Relaxed structures from a DFT study of a single Cu adatom on two layers of pseudomorphic Cu on Ru(0001)

They can include metastable forms and reference structures, such as a clean host or a free molecule. Learned potentials proposed many of the starting structures, and made any amorphous part.

A clean slab (Cu32Ru48), relaxed in r2SCAN+rVV10 with the first 32 atoms held:
80
Lattice="10.7864 0 0 5.3932 9.3413 0 0 0 24" pbc="T T F"
Ru 0 0 2
Ru 2.697 0 2
Ru 5.393 0 2
Ru 8.09 0 2
Ru 1.348 2.335 2
Ru 4.045 2.335 2
Ru 6.742 2.335 2
Ru 9.438 2.335 2
Ru 2.697 4.671 2
Ru 5.393 4.671 2
Ru 8.09 4.671 2
Ru 10.786 4.671 2
Ru 4.045 7.006 2
Ru 6.742 7.006 2
Ru 9.438 7.006 2
Ru 12.135 7.006 2
Ru 2.697 1.557 4.127
Ru 5.393 1.557 4.127
Ru 8.09 1.557 4.127
Ru 10.786 1.557 4.127
Ru 4.045 3.892 4.127
Ru 6.742 3.892 4.127
Ru 9.438 3.892 4.127
Ru 12.135 3.892 4.127
Ru 5.393 6.228 4.127
Ru 8.09 6.228 4.127
Ru 10.786 6.228 4.127
Ru 13.483 6.228 4.127
Ru 6.742 8.563 4.127
Ru 9.438 8.563 4.127
Ru 12.135 8.563 4.127
Ru 14.831 8.563 4.127
Ru 0 0 6.183
Ru 2.697 0 6.183
Ru 5.393 0 6.183
Ru 8.09 0 6.183
Ru 1.348 2.335 6.183
Ru 4.045 2.335 6.183
Ru 6.742 2.335 6.183
Ru 9.438 2.335 6.183
Ru 2.697 4.671 6.183
Ru 5.393 4.671 6.183
Ru 8.09 4.671 6.183
Ru 10.786 4.671 6.183
Ru 4.045 7.006 6.183
Ru 6.742 7.006 6.183
Ru 9.438 7.006 6.183
Ru 12.135 7.006 6.183
Cu 2.697 1.557 8.314
Cu 5.393 1.557 8.314
Cu 8.09 1.557 8.314
Cu 10.786 1.557 8.314
Cu 4.045 3.892 8.314
Cu 6.742 3.892 8.314
Cu 9.438 3.892 8.314
Cu 12.135 3.892 8.314
Cu 5.393 6.228 8.314
Cu 8.09 6.228 8.314
Cu 10.786 6.228 8.314
Cu 13.483 6.228 8.314
Cu 6.742 8.563 8.314
Cu 9.438 8.563 8.314
Cu 12.135 8.563 8.314
Cu 14.831 8.563 8.314
Cu 0 0 10.229
Cu 2.697 0 10.229
Cu 5.393 0 10.229
Cu 8.09 0 10.229
Cu 1.348 2.335 10.229
Cu 4.045 2.335 10.229
Cu 6.742 2.335 10.229
Cu 9.438 2.335 10.229
Cu 2.697 4.671 10.229
Cu 5.393 4.671 10.229
Cu 8.09 4.671 10.229
Cu 10.786 4.671 10.229
Cu 4.045 7.006 10.229
Cu 6.742 7.006 10.229
Cu 9.438 7.006 10.229
Cu 12.135 7.006 10.229

A clean slab (Cu32Ru48), relaxed in PBEsol with the first 32 atoms held:
80
Lattice="10.7644 0 0 5.3822 9.3222 0 0 0 23.951" pbc="T T F"
Ru 0 0 1.996
Ru 2.691 0 1.996
Ru 5.382 0 1.996
Ru 8.073 0 1.996
Ru 1.345 2.33 1.996
Ru 4.037 2.33 1.996
Ru 6.728 2.33 1.996
Ru 9.419 2.33 1.996
Ru 2.691 4.661 1.996
Ru 5.382 4.661 1.996
Ru 8.073 4.661 1.996
Ru 10.764 4.661 1.996
Ru 4.037 6.992 1.996
Ru 6.728 6.992 1.996
Ru 9.419 6.992 1.996
Ru 12.11 6.992 1.996
Ru 2.691 1.554 4.118
Ru 5.382 1.554 4.118
Ru 8.073 1.554 4.118
Ru 10.764 1.554 4.118
Ru 4.037 3.884 4.118
Ru 6.728 3.884 4.118
Ru 9.419 3.884 4.118
Ru 12.11 3.884 4.118
Ru 5.382 6.215 4.118
Ru 8.073 6.215 4.118
Ru 10.764 6.215 4.118
Ru 13.456 6.215 4.118
Ru 6.728 8.545 4.118
Ru 9.419 8.545 4.118
Ru 12.11 8.545 4.118
Ru 14.801 8.545 4.118
Ru 0 0 6.172
Ru 2.691 0 6.172
Ru 5.382 0 6.172
Ru 8.073 0 6.172
Ru 1.345 2.33 6.172
Ru 4.037 2.33 6.172
Ru 6.728 2.33 6.172
Ru 9.419 2.33 6.172
Ru 2.691 4.661 6.172
Ru 5.382 4.661 6.172
Ru 8.073 4.661 6.172
Ru 10.764 4.661 6.172
Ru 4.037 6.992 6.172
Ru 6.728 6.992 6.172
Ru 9.419 6.992 6.172
Ru 12.11 6.992 6.172
Cu 2.691 1.554 8.299
Cu 5.382 1.554 8.299
Cu 8.073 1.554 8.299
Cu 10.764 1.554 8.299
Cu 4.037 3.884 8.299
Cu 6.728 3.884 8.299
Cu 9.419 3.884 8.299
Cu 12.11 3.884 8.299
Cu 5.382 6.215 8.299
Cu 8.073 6.215 8.299
Cu 10.764 6.215 8.299
Cu 13.456 6.215 8.299
Cu 6.728 8.545 8.299
Cu 9.419 8.545 8.299
Cu 12.11 8.545 8.299
Cu 14.801 8.545 8.299
Cu 0 0 10.219
Cu 2.691 0 10.219
Cu 5.382 0 10.219
Cu 8.073 0 10.219
Cu 1.345 2.33 10.219
Cu 4.037 2.33 10.219
Cu 6.728 2.33 10.219
Cu 9.419 2.33 10.219
Cu 2.691 4.661 10.219
Cu 5.382 4.661 10.219
Cu 8.073 4.661 10.219
Cu 10.764 4.661 10.219
Cu 4.037 6.992 10.219
Cu 6.728 6.992 10.219
Cu 9.419 6.992 10.219
Cu 12.11 6.992 10.219

A clean slab (Cu32Ru48), relaxed in RPBE with the first 32 atoms held:
80
Lattice="10.9376 0 0 5.4688 9.4723 0 0 0 24.3365" pbc="T T F"
Ru 0 0 2.028
Ru 2.734 0 2.028
Ru 5.469 0 2.028
Ru 8.203 0 2.028
Ru 1.367 2.368 2.028
Ru 4.102 2.368 2.028
Ru 6.836 2.368 2.028
Ru 9.57 2.368 2.028
Ru 2.734 4.736 2.028
Ru 5.469 4.736 2.028
Ru 8.203 4.736 2.028
Ru 10.938 4.736 2.028
Ru 4.102 7.104 2.028
Ru 6.836 7.104 2.028
Ru 9.57 7.104 2.028
Ru 12.305 7.104 2.028
Ru 2.734 1.579 4.184
Ru 5.469 1.579 4.184
Ru 8.203 1.579 4.184
Ru 10.938 1.579 4.184
Ru 4.102 3.947 4.184
Ru 6.836 3.947 4.184
Ru 9.57 3.947 4.184
Ru 12.305 3.947 4.184
Ru 5.469 6.315 4.184
Ru 8.203 6.315 4.184
Ru 10.938 6.315 4.184
Ru 13.672 6.315 4.184
Ru 6.836 8.683 4.184
Ru 9.57 8.683 4.184
Ru 12.305 8.683 4.184
Ru 15.039 8.683 4.184
Ru 0 0 6.266
Ru 2.734 0 6.266
Ru 5.469 0 6.266
Ru 8.203 0 6.266
Ru 1.367 2.368 6.266
Ru 4.102 2.368 6.266
Ru 6.836 2.368 6.266
Ru 9.57 2.368 6.266
Ru 2.734 4.736 6.266
Ru 5.469 4.736 6.266
Ru 8.203 4.736 6.266
Ru 10.938 4.736 6.266
Ru 4.102 7.104 6.266
Ru 6.836 7.104 6.266
Ru 9.57 7.104 6.266
Ru 12.305 7.104 6.266
Cu 2.734 1.579 8.456
Cu 5.469 1.579 8.456
Cu 8.203 1.579 8.456
Cu 10.938 1.579 8.456
Cu 4.102 3.947 8.456
Cu 6.836 3.947 8.456
Cu 9.57 3.947 8.456
Cu 12.305 3.947 8.456
Cu 5.469 6.315 8.456
Cu 8.203 6.315 8.456
Cu 10.938 6.315 8.456
Cu 13.672 6.315 8.456
Cu 6.836 8.683 8.456
Cu 9.57 8.683 8.456
Cu 12.305 8.683 8.456
Cu 15.039 8.683 8.456
Cu 0 0 10.465
Cu 2.734 0 10.465
Cu 5.469 0 10.465
Cu 8.203 0 10.465
Cu 1.367 2.368 10.465
Cu 4.102 2.368 10.465
Cu 6.836 2.368 10.465
Cu 9.57 2.368 10.465
Cu 2.734 4.736 10.465
Cu 5.469 4.736 10.465
Cu 8.203 4.736 10.465
Cu 10.938 4.736 10.465
Cu 4.102 7.104 10.465
Cu 6.836 7.104 10.465
Cu 9.57 7.104 10.465
Cu 12.305 7.104 10.465
